Relaxed structures: Pnma YScO3(001) on Pm-3m KZnF3(110)

1 cell of YScO3(001) on 2 of KZnF3(110), with [100] along [1-10]; the film is strained by +2.3% and −0.2% in the plane and −0.7% along its normal. The learned potential PET-MAD placed the film on the substrate, for up to three pairs of terminations. DFT then relaxed up to 6 Å on each side of the interface, with the rest of the substrate held and the rest of the film rigid, and the same atoms of each slab alone.

The interface (42 F, 14 K, 42 O, 14 Sc, 14 Y and 14 Zn atoms), relaxed in r2SCAN+rVV10:
140
Lattice="0 5.7055 0 -8.0688 0 0 0 0 51.2" pbc="T T F"
F -6.051 4.292 6.65
F -2.017 4.292 6.65
K -4.035 5.515 7.727
K -0.001 5.515 7.727
F -4.037 2.564 7.808
F -0.003 2.564 7.808
Zn -6.054 2.871 7.866
Zn -2.019 2.871 7.866
F -6.052 1.279 9.06
F -2.017 1.279 9.06
F -6.055 4.135 9.409
F -2.02 4.135 9.409
F -4.034 0.022 10.656
F 0 0.022 10.656
K -4.035 2.811 10.682
K 0 2.811 10.682
Zn -6.052 5.703 10.651
Zn -2.018 5.703 10.651
F -6.052 1.426 12.087
F -2.017 1.426 12.087
F -6.052 4.279 12.087
F -2.017 4.279 12.087
K -4.034 0 13.513
K 0 0 13.513
Zn -6.052 2.853 13.513
F -4.034 2.853 13.513
Zn -2.017 2.853 13.513
F 0 2.853 13.513
F -6.052 1.426 14.939
F -2.017 1.426 14.939
F -6.052 4.279 14.939
F -2.017 4.279 14.939
Zn -6.052 0 16.366
F -4.034 0 16.366
Zn -2.017 0 16.366
F 0 0 16.366
K -4.034 2.853 16.366
K 0 2.853 16.366
F -6.052 1.426 17.792
F -2.017 1.426 17.792
F -6.052 4.279 17.792
F -2.017 4.279 17.792
K -4.034 0 19.219
K 0 0 19.219
Zn -6.052 2.853 19.219
F -4.034 2.853 19.219
Zn -2.017 2.853 19.219
F 0 2.853 19.219
F -6.052 1.426 20.645
F -2.017 1.426 20.645
F -6.052 4.279 20.645
F -2.017 4.279 20.645
K -4.034 2.815 22.007
K 0 2.854 22.024
F 0 5.681 21.964
Zn -6.071 0 22.081
Zn -1.997 0 22.081
F -4.034 5.685 22.075
F -6.206 1.471 23.469
F -1.863 1.47 23.468
F -6.183 4.261 23.533
F -1.886 4.262 23.533
F -4.034 2.717 24.583
K 0 0.009 24.736
K -4.034 5.407 24.683
Zn -6.006 2.811 25.018
Zn -2.063 2.811 25.018
F -8.068 2.602 25.445
F -5.569 1.043 26.128
F -2.499 1.042 26.128
O -5.728 3.673 26.725
O -2.34 3.671 26.726
O -0.001 5.233 27.237
Y -4.035 2.391 27.557
Sc -6.074 5.472 27.722
Sc -1.996 5.473 27.723
Y -0.004 3.052 27.782
O -4.035 0.158 28.312
O -6.619 1.556 28.715
O -1.453 1.554 28.717
O -6.56 4.423 29.396
O -1.506 4.419 29.394
O -4.036 3 29.643
Y 0 0.185 30.216
Sc -6.056 2.656 30.371
Sc -2.016 2.656 30.374
Y -4.037 5.162 30.479
O -0.001 2.344 31.052
O -5.476 0.937 31.396
O -2.597 0.936 31.397
O -5.495 3.783 32.019
O -2.585 3.784 32.017
O -0.001 5.193 32.349
Y -4.038 2.313 32.924
Sc -6.05 5.521 33.047
Sc -2.016 5.521 33.046
Y -8.065 3.024 33.168
O -4.036 0.138 33.742
O -6.61 1.551 34.076
O -1.451 1.553 34.077
O -6.609 4.405 34.707
O -1.452 4.407 34.706
O -4.035 2.99 35.04
Y -8.062 0.172 35.615
Sc -6.052 2.67 35.735
Sc -2.017 2.668 35.736
Y -4.038 5.166 35.857
O -0.002 2.342 36.432
O -5.497 0.93 36.764
O -2.585 0.932 36.766
O -5.495 3.783 37.398
O -2.585 3.784 37.397
O -0.001 5.193 37.728
Y -4.038 2.313 38.303
Sc -6.05 5.521 38.426
Sc -2.016 5.521 38.425
Y -8.065 3.024 38.547
O -4.036 0.138 39.121
O -6.61 1.551 39.455
O -1.451 1.553 39.456
O -6.652 4.404 40.064
O -1.412 4.405 40.062
O -4.034 3.001 40.409
Y -8.066 0.185 40.983
Sc -6.031 2.707 41.101
Sc -2.036 2.708 41.098
Y -4.037 5.164 41.287
O 0.001 2.333 41.773
O -5.578 0.916 42.051
O -2.501 0.924 42.053
O -5.476 3.874 42.721
O -2.591 3.879 42.719
O 0 5.154 43.49
Y -4.03 2.388 43.745
Sc -6.001 0.03 43.79
Sc -2.064 0.03 43.785
Y -8.067 2.861 43.85
O -4.034 0.147 44.277
O -6.249 1.888 44.557
O -1.815 1.889 44.554

The strained slab of Pnma YScO3(001) alone (42 O, 14 Sc and 14 Y atoms), relaxed in r2SCAN+rVV10:
70
Lattice="0 5.7055 0 -8.0688 0 0 0 0 30.72" pbc="T T F"
O -5.85 3.446 6.548
O -2.226 3.448 6.551
O -0.006 5.169 6.84
Y -4.038 2.458 7.243
Y -8.067 2.942 7.331
Sc -6.104 5.298 7.329
Sc -1.977 5.299 7.327
O -4.039 0.168 7.622
O -6.627 1.445 8.365
O -1.448 1.453 8.364
O -6.541 4.406 9.056
O -1.568 4.427 9.07
O -4.041 2.99 9.316
Y -0.007 0.163 9.821
Sc -6.074 2.614 9.996
Sc -2.001 2.617 9.997
Y -4.028 5.132 10.117
O -0.004 2.322 10.681
O -5.454 0.916 11.025
O -2.616 0.921 11.028
O -5.497 3.768 11.645
O -2.586 3.769 11.644
O -0.002 5.178 11.975
Y -4.04 2.298 12.55
Sc -6.051 5.505 12.674
Sc -2.018 5.506 12.673
Y -8.066 3.009 12.794
O -4.037 0.123 13.368
O -6.612 1.536 13.703
O -1.453 1.538 13.703
O -6.611 4.39 14.333
O -1.453 4.391 14.333
O -4.037 2.975 14.667
Y -8.064 0.157 15.241
Sc -6.053 2.655 15.362
Sc -2.019 2.653 15.362
Y -4.04 5.151 15.483
O -0.003 2.327 16.059
O -5.499 0.915 16.39
O -2.587 0.917 16.392
O -5.497 3.768 17.024
O -2.586 3.769 17.023
O -0.002 5.178 17.355
Y -4.04 2.298 17.93
Sc -6.051 5.505 18.053
Sc -2.018 5.506 18.052
Y -8.066 3.009 18.174
O -4.037 0.123 18.748
O -6.612 1.536 19.082
O -1.453 1.538 19.082
O -6.653 4.389 19.691
O -1.413 4.39 19.688
O -4.035 2.986 20.036
Y -8.067 0.17 20.61
Sc -6.032 2.692 20.727
Sc -2.038 2.693 20.725
Y -4.038 5.149 20.913
O -0.001 2.318 21.4
O -5.579 0.901 21.677
O -2.502 0.909 21.68
O -5.478 3.859 22.348
O -2.592 3.864 22.345
O -0.001 5.138 23.117
Sc -6.002 0.015 23.417
Sc -2.066 0.015 23.412
Y -4.032 2.373 23.372
Y 0 2.846 23.476
O -4.035 0.132 23.903
O -6.25 1.873 24.183
O -1.817 1.874 24.18
